Relaxed structures from a DFT study of interstitial H in amorphous In-Zn oxide (In:Zn = 1:3)

They can include metastable forms and reference structures, such as a clean host or a free molecule. Learned potentials proposed many of the starting structures, and made any amorphous part.

A periodic cell (HIn18O81Zn54, charge +1), relaxed in r2SCAN:
154
Lattice="12.4215 0 0 0 12.4215 0 0 0 12.4215" pbc="T T T"
In 9.257 1.092 0.027
Zn 7.398 4.189 0.095
O 5.762 5.317 0.18
Zn 4.844 11.202 0.203
O 10.414 6.583 0.288
Zn 1.303 6.975 0.297
O 3.247 7.132 0.278
O 6.096 0.377 0.552
Zn 10.534 4.557 0.598
O 1.515 4.717 0.605
O 1.006 10.271 0.636
O 10.253 11.777 0.561
Zn 0.874 2.575 0.655
O 0.105 0.696 0.781
In 3.634 4.949 0.776
O 5.357 9.301 0.828
In 4.401 1.557 1.031
O 7.599 7.024 1.462
In 1.872 12.141 1.46
O 2.424 1.836 1.631
O 8.741 4.315 1.565
O 8.148 10.69 1.56
O 11.692 3.392 1.672
O 4.894 3.485 1.71
Zn 11.065 7.569 1.774
O 0.508 7.007 1.998
In 4.036 8.186 2.039
O 3.934 11.883 1.955
O 8.771 1.227 2.077
In 7.141 8.989 2.052
Zn 7.233 12.364 2.107
Zn 6.171 5.872 2.181
Zn 11.526 1.29 2.316
Zn 10.019 10.956 2.303
Zn 0.654 9.453 2.396
In 0.49 4.964 2.546
O 4.316 6.156 2.568
O 11.111 9.35 2.567
Zn 8.823 5.952 2.719
Zn 8.453 2.948 2.913
O 2.384 8.706 3.155
O 1.253 11.229 3.332
O 10.446 6.584 3.385
Zn 2.136 2.317 3.535
Zn 5.008 3.042 3.524
O 2.285 4.314 3.49
O 10.774 12.271 3.546
O 5.646 8.609 3.58
O 8.333 8.774 3.744
Zn 4.471 12.345 3.74
O 0.33 1.709 3.889
O 7.208 5.707 3.868
O 6.459 12.006 3.869
O 6.852 2.486 3.983
O 3.825 1.649 4.225
Zn 3.76 5.506 4.293
Zn 2.639 10.308 4.29
Zn 9.354 0.752 4.36
In 10.225 8.582 4.442
Zn 0.13 12.27 4.525
O 9.579 2.735 4.605
O 12.253 4.68 4.565
Zn 1.663 7.727 4.713
Zn 6.021 10.241 4.682
Zn 11.537 2.895 4.792
Zn 6.832 4.192 4.964
In 7.194 7.548 4.994
O 12.218 8.05 5.106
O 4.232 10.972 5.128
O 4.855 4.203 5.176
Zn 11.24 6.197 5.211
Zn 6.645 0.967 5.273
Zn 1.585 4.481 5.393
O 2.542 6.308 5.705
O 9.235 7.021 5.858
Zn 3.988 2.589 6.014
O 2.148 9.261 6.015
O 10.393 9.969 6
O 8.437 0.462 6.057
O 7.173 9.61 6.144
O 2.193 3.028 6.376
O 5.646 6.982 6.439
In 0.044 9.7 6.435
O 0.383 11.78 6.365
O 11.272 2.452 6.75
O 5.408 1.464 6.768
In 9.194 2.754 6.759
O 7.378 3.837 6.762
Zn 3.549 10.39 6.819
In 8.807 10.905 6.908
Zn 3.678 7.488 6.968
O 11.798 5.939 7.101
Zn 11.657 0.623 7.326
Zn 6.323 5.421 7.358
Zn 1.202 5.992 7.718
Zn 11.693 4.058 7.832
In 9.679 6.456 7.798
In 6.559 8.544 7.881
O 4.568 9.075 7.926
Zn 1.747 2.554 8.16
Zn 4.394 0.592 8.322
In 6.548 2.458 8.272
O 9.815 4.394 8.277
O 10.296 11.864 8.253
O 7.584 6.758 8.354
O 3.217 11.505 8.38
O 2.518 7.063 8.544
O 0.362 9.747 8.493
Zn 1.3 11.71 8.577
O 0.578 1.102 8.66
O 8.568 2.093 8.698
O 0.943 4.298 8.75
O 7.929 10.002 8.751
O 3.444 2.14 9.044
O 5.83 4.322 9.014
O 6.077 0.686 9.382
O 10.343 7.498 9.422
Zn 9.358 0.512 9.549
Zn 1.11 8.286 9.47
Zn 4.034 10.088 9.543
Zn 11.342 10.665 9.469
Zn 6.92 11.355 9.838
Zn 6.83 5.862 9.947
Zn 9.182 8.917 9.948
Zn 4.291 3.649 10.056
In 9.459 3.571 10.21
O 5.53 7.236 10.436
In 3.458 7.044 10.534
O 2.661 9.069 10.467
O 0.415 11.624 10.523
Zn 12.377 1.181 10.574
Zn 2.963 1.357 10.824
O 10.486 1.679 10.774
In 1.035 4.535 10.841
O 0.725 6.824 10.848
O 5.454 10.5 10.753
O 3.207 4.974 10.913
Zn 11.143 6.552 10.864
O 10.514 9.937 10.996
O 8.274 12.156 11
O 11.217 4.524 11.104
O 8.282 5.294 11.061
Zn 6.398 1.333 11.246
O 1.324 2.448 11.167
Zn 1.951 10.602 11.363
O 4.644 2.309 11.49
Zn 6.086 8.78 11.465
O 7.944 2.577 11.598
O 8.027 8.733 11.562
O 3.086 12.129 11.855
H 5.807 6.118 12.045
Zn 8.913 10.534 12.085
Zn 8.573 6.958 12.177
Zn 11.842 11.133 12.229

A periodic cell (HIn18O81Zn54, charge +1), relaxed in HSE06:
154
Lattice="12.4215 0 0 0 12.4215 0 0 0 12.4215" pbc="T T T"
Zn 7.423 4.187 0.101
O 5.775 5.307 0.201
Zn 4.843 11.201 0.201
O 10.419 6.594 0.298
Zn 1.308 6.938 0.309
O 3.244 7.126 0.285
O 6.082 0.38 0.548
O 10.246 11.773 0.547
Zn 10.537 4.57 0.602
O 1.54 4.708 0.602
O 1 10.284 0.631
Zn 0.862 2.559 0.651
O 0.096 0.688 0.789
In 3.649 4.944 0.772
O 5.349 9.299 0.846
In 4.382 1.546 1.014
In 1.868 12.145 1.444
O 7.602 7.047 1.471
O 2.413 1.822 1.621
O 8.747 4.319 1.581
O 8.143 10.682 1.559
O 11.705 3.409 1.67
O 4.854 3.459 1.701
Zn 11.082 7.553 1.809
O 3.921 11.9 1.943
O 8.782 1.234 2.019
O 0.505 6.957 2.007
In 4.03 8.184 2.04
In 7.137 8.997 2.064
Zn 7.243 12.373 2.094
Zn 6.177 5.904 2.187
Zn 11.517 1.282 2.318
Zn 10.018 10.956 2.292
Zn 0.649 9.492 2.397
In 0.514 4.935 2.546
O 4.318 6.162 2.553
O 11.113 9.35 2.581
Zn 8.816 5.957 2.724
Zn 8.477 2.917 2.91
O 2.378 8.709 3.141
O 1.262 11.251 3.317
O 10.418 6.611 3.417
Zn 2.138 2.306 3.524
Zn 5.015 3.022 3.511
O 2.288 4.303 3.494
O 10.76 12.272 3.549
O 5.651 8.603 3.575
Zn 4.471 12.337 3.731
O 8.328 8.782 3.752
O 0.32 1.719 3.888
O 7.207 5.719 3.875
O 6.456 12.012 3.857
O 6.864 2.486 3.973
O 3.825 1.64 4.221
Zn 3.768 5.505 4.276
Zn 2.632 10.312 4.28
Zn 9.388 0.732 4.439
In 10.214 8.586 4.449
Zn 0.135 12.279 4.51
O 9.584 2.714 4.626
O 12.259 4.69 4.562
Zn 1.658 7.756 4.73
Zn 6.023 10.244 4.674
Zn 11.546 2.909 4.809
Zn 6.825 4.188 4.952
In 7.203 7.549 4.989
O 4.859 4.197 5.144
O 12.205 8.064 5.121
O 4.232 10.961 5.117
Zn 11.263 6.213 5.218
Zn 6.649 0.968 5.268
Zn 1.599 4.503 5.386
O 2.568 6.328 5.683
O 9.22 7.037 5.888
Zn 3.986 2.599 5.994
O 2.107 9.308 5.993
O 10.378 9.967 6.003
O 8.417 0.429 6.077
O 7.175 9.61 6.138
O 2.203 3.063 6.388
O 5.68 6.967 6.439
In 0.022 9.717 6.434
O 0.348 11.787 6.352
O 5.41 1.48 6.768
O 11.259 2.466 6.765
In 9.2 2.796 6.77
O 7.386 3.842 6.75
Zn 3.551 10.36 6.806
In 8.803 10.895 6.913
Zn 3.717 7.423 6.985
O 11.802 5.94 7.114
Zn 11.647 0.628 7.334
Zn 6.37 5.424 7.381
Zn 11.683 4.069 7.848
Zn 1.191 5.983 7.774
In 9.677 6.466 7.807
In 6.572 8.549 7.854
O 4.58 9.045 7.912
Zn 1.754 2.56 8.161
Zn 4.4 0.596 8.319
In 6.552 2.456 8.26
O 9.804 4.412 8.29
O 10.285 11.866 8.252
O 7.579 6.779 8.381
O 3.234 11.493 8.363
O 0.36 9.745 8.481
O 0.588 1.095 8.645
O 2.53 7.052 8.556
Zn 1.314 11.707 8.555
O 8.565 2.117 8.682
O 7.919 10.003 8.733
O 0.929 4.29 8.776
O 3.444 2.135 9.046
O 5.845 4.306 9.015
O 6.087 0.696 9.373
O 10.332 7.487 9.428
Zn 9.342 0.53 9.531
Zn 1.128 8.298 9.47
Zn 4.039 10.069 9.524
Zn 11.346 10.672 9.459
Zn 6.909 11.352 9.841
Zn 9.172 8.913 9.947
Zn 6.824 5.865 9.966
Zn 4.294 3.645 10.053
In 9.456 3.579 10.216
Zn 12.371 1.183 10.546
O 5.511 7.2 10.506
O 2.668 9.066 10.469
O 0.417 11.626 10.509
In 3.449 7.036 10.555
O 5.451 10.481 10.745
Zn 2.954 1.363 10.826
O 10.479 1.686 10.758
O 0.731 6.812 10.85
In 1.039 4.528 10.857
O 3.207 4.973 10.912
Zn 11.149 6.551 10.872
O 10.506 9.942 10.975
O 8.272 12.156 10.984
O 11.213 4.521 11.107
O 8.286 5.295 11.067
Zn 6.392 1.342 11.246
O 1.309 2.447 11.166
Zn 1.946 10.604 11.362
O 4.634 2.303 11.488
Zn 6.081 8.772 11.482
O 7.954 2.579 11.582
O 8.023 8.731 11.557
O 3.083 12.127 11.85
H 5.798 6.098 12.055
Zn 8.911 10.531 12.078
Zn 8.579 6.966 12.191
Zn 11.837 11.137 12.211
In 9.256 1.078 12.414

A periodic cell (HIn18O81Zn54, charge -1), relaxed in r2SCAN:
154
Lattice="12.4215 0 0 0 12.4215 0 0 0 12.4215" pbc="T T T"
In 9.466 1.01 0.008
O 5.894 5.355 0.018
Zn 7.382 4.112 0.141
O 3.256 7.186 0.17
Zn 4.789 11.177 0.2
O 10.42 6.577 0.284
Zn 1.342 6.868 0.266
O 10.366 11.581 0.437
O 6.039 0.335 0.585
Zn 10.504 4.568 0.639
O 1.613 4.712 0.618
In 3.819 4.981 0.586
O 1.007 10.35 0.643
Zn 0.888 2.684 0.708
O 12.37 0.923 0.779
O 5.386 9.295 0.816
In 4.323 1.515 0.966
In 1.699 12.214 1.412
O 7.725 7.084 1.511
O 8.171 10.7 1.549
O 4.889 3.423 1.63
O 8.744 4.302 1.623
O 2.381 1.817 1.662
O 11.7 3.521 1.773
Zn 11.072 7.556 1.765
O 3.808 11.824 1.91
O 8.848 1.207 1.999
Zn 6.257 5.899 1.976
O 0.529 7.028 1.957
In 4.031 8.19 1.985
In 7.152 9.011 2.085
Zn 7.266 12.386 2.076
Zn 10.091 10.986 2.241
Zn 11.476 1.435 2.388
O 4.394 6.16 2.413
Zn 0.667 9.458 2.353
In 0.538 5.025 2.603
O 11.122 9.34 2.56
Zn 8.831 5.925 2.787
Zn 8.5 2.889 2.932
O 2.397 8.752 3.105
O 1.173 11.278 3.291
Zn 5.054 3.015 3.441
O 10.467 6.588 3.391
O 2.286 4.311 3.518
O 10.761 12.297 3.535
Zn 2.146 2.335 3.574
O 5.633 8.608 3.576
Zn 4.469 12.323 3.636
O 7.167 5.738 3.845
O 8.318 8.818 3.806
O 6.447 11.997 3.823
O 0.325 1.749 3.931
O 6.89 2.513 3.992
Zn 3.818 5.5 4.107
O 3.858 1.629 4.179
Zn 2.62 10.408 4.188
In 10.23 8.575 4.423
Zn 9.405 0.694 4.494
Zn 0.111 12.3 4.529
O 9.627 2.691 4.635
O 12.313 4.75 4.66
Zn 1.683 7.824 4.729
Zn 5.986 10.233 4.699
Zn 11.592 2.97 4.862
Zn 6.77 4.256 4.99
In 7.2 7.541 5.032
O 4.822 4.176 5.062
O 12.206 8.044 5.123
O 4.214 11.001 5.089
Zn 6.608 0.97 5.227
Zn 11.248 6.225 5.282
Zn 1.699 4.633 5.461
O 2.711 6.397 5.497
O 9.285 6.962 5.882
O 2.011 9.439 5.879
Zn 3.982 2.599 5.957
O 10.322 9.94 6.018
O 8.348 0.417 6.054
O 7.088 9.544 6.179
O 2.184 3.044 6.331
In 12.404 9.736 6.432
O 0.281 11.827 6.364
O 5.811 6.857 6.554
O 5.393 1.48 6.74
O 11.268 2.504 6.792
In 9.189 2.813 6.782
O 7.365 3.858 6.77
Zn 3.488 10.336 6.75
Zn 3.859 7.218 6.932
In 8.7 10.862 6.9
O 11.818 5.992 7.21
Zn 11.643 0.681 7.369
Zn 6.638 5.465 7.676
O 4.486 9.027 7.804
Zn 11.683 4.083 7.891
In 9.725 6.506 7.867
Zn 1.1 6.118 8.009
In 6.47 8.48 8.009
Zn 1.733 2.534 8.11
O 10.173 11.969 8.148
Zn 4.385 0.556 8.271
In 6.517 2.444 8.271
O 9.802 4.42 8.301
O 3.192 11.488 8.323
O 2.749 6.775 8.425
O 0.281 9.766 8.487
O 7.727 6.876 8.566
Zn 1.284 11.675 8.614
O 0.596 1.084 8.699
O 8.538 2.118 8.697
O 7.821 10.014 8.743
O 0.931 4.246 8.775
O 3.457 2.142 8.976
O 5.932 4.296 9.148
Zn 11.243 10.789 9.281
O 6.051 0.666 9.352
Zn 9.258 0.498 9.548
O 10.481 7.532 9.479
Zn 3.955 10.002 9.454
Zn 6.832 11.331 9.837
Zn 9.053 8.781 9.889
Zn 4.316 3.612 10.026
Zn 0.564 8.566 10.023
O 5.432 7.416 10.114
In 9.422 3.568 10.24
In 3.348 7.07 10.408
O 2.509 9.081 10.37
Zn 6.521 5.822 10.476
O 0.351 11.569 10.52
Zn 12.396 1.101 10.694
Zn 2.989 1.349 10.738
O 10.499 1.628 10.694
O 10.151 10.167 10.658
O 5.341 10.468 10.723
O 0.807 6.629 10.775
In 1.082 4.447 10.853
O 3.258 4.956 10.865
Zn 11.169 6.449 10.892
O 8.141 12.236 11.037
O 8.311 5.276 11.078
O 1.364 2.397 11.204
O 11.215 4.451 11.153
Zn 6.489 1.283 11.287
O 4.687 2.25 11.434
Zn 6.002 8.726 11.439
Zn 1.962 10.633 11.371
O 7.955 8.693 11.546
H 12.182 8.844 11.467
O 8.035 2.534 11.663
O 3.047 12.178 11.829
Zn 11.712 10.518 11.973
Zn 8.771 10.55 12.039
Zn 8.558 6.925 12.174

A periodic cell (HIn18O81Zn54, charge -1), relaxed in HSE06:
154
Lattice="12.4215 0 0 0 12.4215 0 0 0 12.4215" pbc="T T T"
O 5.892 5.322 0.042
Zn 7.412 4.111 0.151
O 3.256 7.18 0.172
Zn 4.792 11.183 0.195
O 10.419 6.588 0.292
Zn 1.348 6.854 0.269
O 10.342 11.597 0.435
O 6.036 0.344 0.578
Zn 10.51 4.578 0.642
O 1.628 4.7 0.612
In 3.82 4.975 0.591
O 1.001 10.363 0.646
Zn 0.88 2.662 0.701
O 12.387 0.895 0.794
O 5.372 9.294 0.823
In 4.324 1.515 0.967
In 1.717 12.214 1.403
O 7.705 7.09 1.507
O 2.384 1.811 1.649
O 4.857 3.412 1.641
O 8.751 4.305 1.638
O 8.161 10.685 1.55
O 11.711 3.521 1.762
Zn 11.093 7.545 1.787
O 3.815 11.855 1.903
O 8.843 1.215 1.963
Zn 6.249 5.901 1.988
O 0.531 6.982 1.959
In 4.026 8.185 1.98
In 7.144 9.007 2.086
Zn 7.267 12.381 2.068
Zn 10.082 10.986 2.236
Zn 11.478 1.413 2.384
O 4.386 6.166 2.407
Zn 0.662 9.495 2.361
In 0.552 4.998 2.593
O 11.122 9.344 2.57
Zn 8.82 5.943 2.783
Zn 8.51 2.873 2.936
O 2.393 8.746 3.093
O 1.197 11.292 3.285
Zn 5.059 3.002 3.447
O 10.449 6.608 3.404
O 2.283 4.305 3.517
O 10.746 12.3 3.538
Zn 2.149 2.327 3.555
O 5.636 8.607 3.564
Zn 4.464 12.319 3.644
O 8.318 8.797 3.797
O 6.438 12.002 3.815
O 0.32 1.754 3.928
O 7.165 5.745 3.852
O 6.897 2.518 3.999
Zn 3.811 5.502 4.102
O 3.853 1.625 4.183
Zn 2.62 10.388 4.191
In 10.223 8.574 4.424
Zn 9.424 0.691 4.545
Zn 0.114 12.303 4.509
O 12.309 4.753 4.645
O 9.625 2.684 4.663
Zn 1.681 7.829 4.735
Zn 5.992 10.232 4.686
Zn 11.598 2.973 4.871
O 4.82 4.179 5.049
Zn 6.762 4.259 4.993
In 7.206 7.538 5.027
O 12.202 8.06 5.125
O 4.214 10.987 5.083
Zn 6.616 0.967 5.229
Zn 11.263 6.238 5.281
Zn 1.695 4.633 5.447
O 2.711 6.4 5.494
Zn 3.977 2.611 5.947
O 9.294 6.962 5.89
O 2 9.447 5.882
O 10.317 9.924 6.021
O 8.328 0.355 6.052
O 7.1 9.533 6.161
O 2.188 3.066 6.349
O 0.25 11.823 6.343
In 12.395 9.742 6.428
O 5.823 6.855 6.546
O 5.397 1.502 6.745
Zn 3.494 10.325 6.749
O 11.262 2.518 6.804
In 9.206 2.889 6.796
O 7.375 3.881 6.773
Zn 3.868 7.198 6.943
In 8.706 10.846 6.897
O 11.831 5.994 7.215
Zn 11.634 0.68 7.367
Zn 6.651 5.483 7.701
O 4.509 9.022 7.8
Zn 11.687 4.099 7.901
In 9.735 6.522 7.864
In 6.487 8.491 7.97
Zn 1.735 2.538 8.12
Zn 1.107 6.103 8.051
O 10.169 11.963 8.152
Zn 4.391 0.569 8.274
In 6.531 2.454 8.256
O 9.804 4.444 8.315
O 3.206 11.486 8.316
O 2.756 6.78 8.442
O 7.739 6.912 8.544
O 0.278 9.772 8.472
Zn 1.292 11.668 8.604
O 0.596 1.073 8.682
O 8.544 2.146 8.674
O 7.817 10.022 8.721
O 0.927 4.241 8.802
O 3.447 2.131 8.99
O 5.928 4.283 9.145
O 6.066 0.687 9.343
Zn 11.235 10.779 9.285
Zn 3.964 9.992 9.445
Zn 9.254 0.525 9.528
O 10.471 7.524 9.479
Zn 6.829 11.337 9.829
Zn 9.043 8.778 9.889
Zn 4.309 3.601 10.027
Zn 0.584 8.576 10.015
O 5.422 7.391 10.147
In 9.42 3.583 10.246
In 3.353 7.062 10.419
O 2.523 9.077 10.371
Zn 6.482 5.79 10.518
O 0.349 11.57 10.507
Zn 12.383 1.104 10.661
O 10.486 1.639 10.695
O 10.164 10.143 10.669
O 5.349 10.465 10.713
Zn 2.973 1.349 10.758
O 0.806 6.612 10.773
In 1.089 4.447 10.869
O 3.263 4.954 10.874
Zn 11.175 6.459 10.901
O 8.147 12.232 11.017
O 8.3 5.278 11.079
O 1.342 2.398 11.198
O 11.204 4.452 11.154
Zn 6.476 1.292 11.279
O 4.669 2.243 11.444
Zn 5.999 8.728 11.44
Zn 1.949 10.622 11.374
O 7.95 8.692 11.543
H 12.22 8.836 11.472
O 8.033 2.537 11.639
O 3.045 12.16 11.825
Zn 8.773 10.545 12.032
Zn 11.711 10.559 11.977
Zn 8.56 6.93 12.182
In 9.434 1.004 12.403

A periodic cell (HIn18O81Zn54, charge -1), relaxed in r2SCAN:
154
Lattice="12.4215 0 0 0 12.4215 0 0 0 12.4215" pbc="T T T"
In 9.268 0.961 0.041
Zn 7.307 4.1 0.127
O 3.221 7.302 0.218
Zn 1.277 7.657 0.24
O 10.383 6.512 0.333
Zn 4.749 11.134 0.302
O 0.845 9.698 0.435
O 10.319 11.631 0.409
O 1.778 4.479 0.633
In 3.806 5.185 0.601
O 5.928 0.332 0.68
Zn 1.078 2.539 0.678
Zn 10.525 4.496 0.677
O 0.198 0.733 0.783
O 5.465 9.243 0.848
In 4.515 1.823 0.999
O 8.171 10.659 1.516
In 1.889 12.108 1.451
O 8.724 4.31 1.607
O 7.706 7.064 1.582
O 2.603 1.698 1.719
O 11.791 3.399 1.69
O 5.081 3.668 1.725
Zn 11.058 7.442 1.839
O 0.501 6.922 1.86
Zn 6.223 5.874 2.024
O 8.688 1.193 2.071
In 4.037 8.314 2.063
O 3.736 11.252 2.119
Zn 7.216 12.286 2.115
In 7.144 8.997 2.171
Zn 10.089 10.959 2.212
Zn 11.634 1.422 2.292
Zn 0.569 9.423 2.41
In 0.714 4.946 2.454
O 4.382 6.266 2.476
O 11.041 9.277 2.543
Zn 8.772 5.896 2.85
Zn 8.418 2.951 2.929
O 2.304 8.671 3.122
O 1.108 11.198 3.222
O 10.797 12.376 3.379
Zn 5.049 3.117 3.531
O 2.432 4.279 3.512
O 10.381 6.583 3.51
Zn 2.213 2.304 3.603
Zn 4.452 12.316 3.592
O 5.589 8.688 3.676
O 0.405 1.742 3.905
O 7.134 5.802 3.948
O 8.258 8.884 3.905
O 6.416 12.02 3.867
O 6.878 2.59 4.063
Zn 2.667 10.373 4.098
Zn 9.364 0.818 4.222
O 3.941 1.638 4.197
Zn 3.86 5.582 4.186
O 12.41 4.71 4.479
In 10.188 8.571 4.454
Zn 0.065 12.293 4.464
O 9.644 2.794 4.557
Zn 11.599 2.971 4.777
Zn 1.679 7.798 4.781
Zn 5.927 10.296 4.826
Zn 6.784 4.311 5.092
O 12.191 8.046 5.143
O 4.15 11.084 5.127
Zn 6.588 1.014 5.24
O 4.823 4.236 5.171
Zn 11.39 6.186 5.178
In 7.151 7.625 5.155
Zn 1.72 4.561 5.399
O 2.688 6.38 5.611
O 10.444 10.268 5.641
O 2.02 9.449 5.849
O 8.444 0.58 5.93
Zn 3.995 2.622 6.017
O 9.194 7.263 6.074
In 0.004 9.844 6.312
O 7.099 9.752 6.307
O 0.365 11.908 6.301
O 2.206 3.069 6.421
O 11.264 2.451 6.706
In 9.17 2.689 6.729
O 5.787 6.996 6.687
In 8.819 11.007 6.715
O 5.407 1.508 6.781
O 7.423 3.908 6.847
Zn 3.411 10.434 6.775
O 11.769 5.781 7.045
Zn 3.766 7.386 7.006
Zn 11.658 0.652 7.353
H 9.423 8.707 7.408
Zn 6.587 5.539 7.709
Zn 1.07 5.955 7.841
O 4.412 9.082 7.799
Zn 11.699 3.929 7.9
In 9.706 6.319 7.867
O 9.29 9.367 8.123
Zn 1.721 2.513 8.194
In 6.499 8.695 8.181
O 10.192 11.966 8.159
Zn 4.364 0.563 8.284
In 6.523 2.474 8.321
O 9.84 4.286 8.344
O 0.218 9.767 8.4
O 3.115 11.534 8.386
O 2.405 7.073 8.47
O 0.529 1.092 8.737
O 8.527 2.058 8.703
O 7.729 6.875 8.688
Zn 1.185 11.651 8.72
O 0.912 4.26 8.844
O 3.435 2.119 9.049
O 5.879 4.322 9.149
Zn 10.929 10.385 9.111
O 6.029 0.644 9.361
O 10.638 7.269 9.436
Zn 0.94 8.291 9.408
Zn 3.99 10.066 9.466
Zn 9.23 0.45 9.557
Zn 6.729 11.186 9.676
Zn 4.271 3.635 10.035
Zn 9.152 8.406 9.952
O 5.389 7.439 10.122
In 9.436 3.509 10.282
O 2.522 9.111 10.34
Zn 6.562 5.872 10.429
In 3.347 7.117 10.459
O 0.385 11.551 10.582
Zn 12.354 1.084 10.716
Zn 2.976 1.295 10.824
O 10.433 1.585 10.784
O 3.231 5.033 10.83
O 10.347 9.799 10.821
O 5.274 10.516 10.845
In 1.087 4.519 10.945
O 0.79 6.841 10.883
Zn 11.229 6.403 10.99
O 8.095 12.062 10.974
O 8.308 5.191 11.101
Zn 6.428 1.133 11.249
O 1.361 2.39 11.163
O 11.268 4.401 11.21
O 4.683 2.262 11.427
Zn 6.01 8.751 11.439
Zn 1.922 10.587 11.383
O 7.966 8.581 11.491
O 7.908 2.456 11.688
Zn 8.806 10.42 11.979
Zn 11.712 10.636 11.965
O 3.013 12.096 11.959
Zn 8.519 6.831 12.255
O 5.877 5.44 12.399

A periodic cell (HIn18O81Zn54, charge -1), relaxed in HSE06:
154
Lattice="12.4215 0 0 0 12.4215 0 0 0 12.4215" pbc="T T T"
In 9.261 0.948 0.013
Zn 7.334 4.098 0.128
O 3.22 7.281 0.224
Zn 1.275 7.628 0.242
O 10.386 6.522 0.343
Zn 4.747 11.139 0.313
O 0.813 9.654 0.408
O 10.312 11.628 0.394
O 1.781 4.483 0.636
In 3.805 5.177 0.607
O 5.92 0.345 0.689
Zn 1.067 2.543 0.68
Zn 10.525 4.509 0.684
O 0.205 0.735 0.806
O 5.453 9.241 0.862
In 4.513 1.826 0.987
O 8.165 10.649 1.524
In 1.905 12.147 1.46
O 8.724 4.315 1.621
O 7.694 7.069 1.581
O 2.613 1.717 1.713
O 11.796 3.414 1.698
O 5.047 3.652 1.731
O 0.505 6.896 1.866
Zn 11.074 7.439 1.858
O 8.7 1.195 2.028
Zn 6.224 5.873 2.029
In 4.045 8.293 2.062
O 3.733 11.292 2.13
Zn 7.225 12.292 2.112
In 7.141 8.992 2.172
Zn 10.093 10.962 2.2
Zn 11.634 1.427 2.301
Zn 0.576 9.452 2.382
In 0.713 4.938 2.46
O 4.384 6.26 2.47
O 11.049 9.283 2.549
Zn 8.438 2.929 2.923
Zn 8.769 5.915 2.851
O 2.315 8.677 3.1
O 1.118 11.211 3.2
O 10.787 12.379 3.379
Zn 5.057 3.104 3.536
O 2.419 4.288 3.515
O 10.377 6.595 3.521
Zn 2.216 2.316 3.597
Zn 4.466 12.324 3.616
O 5.598 8.684 3.662
O 0.405 1.752 3.91
O 8.267 8.845 3.895
O 6.428 12.03 3.869
O 7.142 5.807 3.956
O 6.889 2.591 4.059
Zn 2.679 10.378 4.073
O 3.933 1.643 4.205
Zn 3.859 5.585 4.185
Zn 9.386 0.812 4.263
In 10.195 8.575 4.446
Zn 0.072 12.296 4.444
O 12.402 4.721 4.486
O 9.647 2.781 4.569
Zn 11.606 2.979 4.797
Zn 1.681 7.824 4.776
Zn 5.935 10.29 4.807
Zn 6.785 4.308 5.089
O 4.16 11.07 5.122
Zn 6.599 1.022 5.248
O 4.828 4.239 5.156
Zn 11.394 6.201 5.198
In 7.175 7.618 5.163
O 12.189 8.057 5.152
Zn 1.719 4.582 5.394
O 2.694 6.401 5.598
O 10.44 10.266 5.625
O 2.001 9.482 5.824
O 8.443 0.569 5.948
Zn 3.991 2.641 6.013
O 9.214 7.261 6.086
O 7.117 9.752 6.283
In 12.417 9.853 6.303
O 0.33 11.908 6.284
O 2.211 3.108 6.442
O 11.246 2.458 6.723
In 9.166 2.7 6.735
O 5.81 6.994 6.672
In 8.827 10.992 6.704
O 5.408 1.529 6.786
O 7.431 3.911 6.844
Zn 3.411 10.42 6.766
Zn 3.786 7.364 7.01
O 11.776 5.788 7.07
Zn 11.646 0.648 7.356
H 9.419 8.686 7.364
Zn 6.604 5.55 7.725
O 4.415 9.068 7.786
Zn 11.678 3.944 7.911
Zn 1.07 5.933 7.893
In 9.705 6.33 7.883
O 9.314 9.346 8.079
Zn 1.72 2.514 8.201
In 6.511 8.733 8.165
O 10.172 11.955 8.154
Zn 4.372 0.567 8.291
In 6.529 2.478 8.315
O 9.824 4.303 8.36
O 0.222 9.765 8.384
O 3.128 11.525 8.379
O 2.416 7.061 8.483
O 0.529 1.079 8.726
O 8.525 2.074 8.693
O 7.728 6.9 8.68
Zn 1.197 11.646 8.724
O 0.892 4.243 8.872
O 3.425 2.106 9.059
O 5.875 4.308 9.143
Zn 10.914 10.351 9.074
O 6.044 0.653 9.351
Zn 0.981 8.306 9.398
Zn 9.223 0.464 9.546
O 10.606 7.263 9.457
Zn 3.999 10.049 9.459
Zn 6.725 11.171 9.674
Zn 9.115 8.414 9.929
Zn 4.267 3.624 10.037
O 5.369 7.417 10.158
In 9.432 3.517 10.287
O 2.538 9.102 10.352
Zn 6.537 5.857 10.454
In 3.343 7.101 10.475
O 0.402 11.549 10.583
Zn 12.349 1.081 10.697
Zn 2.962 1.293 10.837
O 10.426 1.592 10.778
O 3.227 5.022 10.838
O 10.322 9.81 10.79
O 0.793 6.819 10.876
O 5.263 10.521 10.854
In 1.087 4.513 10.961
Zn 11.231 6.401 10.996
O 8.093 12.068 10.971
O 8.303 5.196 11.102
Zn 6.428 1.13 11.245
O 1.347 2.389 11.168
O 11.259 4.397 11.217
O 4.675 2.246 11.425
Zn 6.002 8.759 11.439
Zn 1.914 10.569 11.408
O 7.959 8.581 11.498
O 7.92 2.457 11.67
Zn 11.695 10.627 11.931
Zn 8.798 10.417 11.973
O 2.998 12.087 11.975
Zn 8.527 6.84 12.264
O 5.873 5.408 12.417
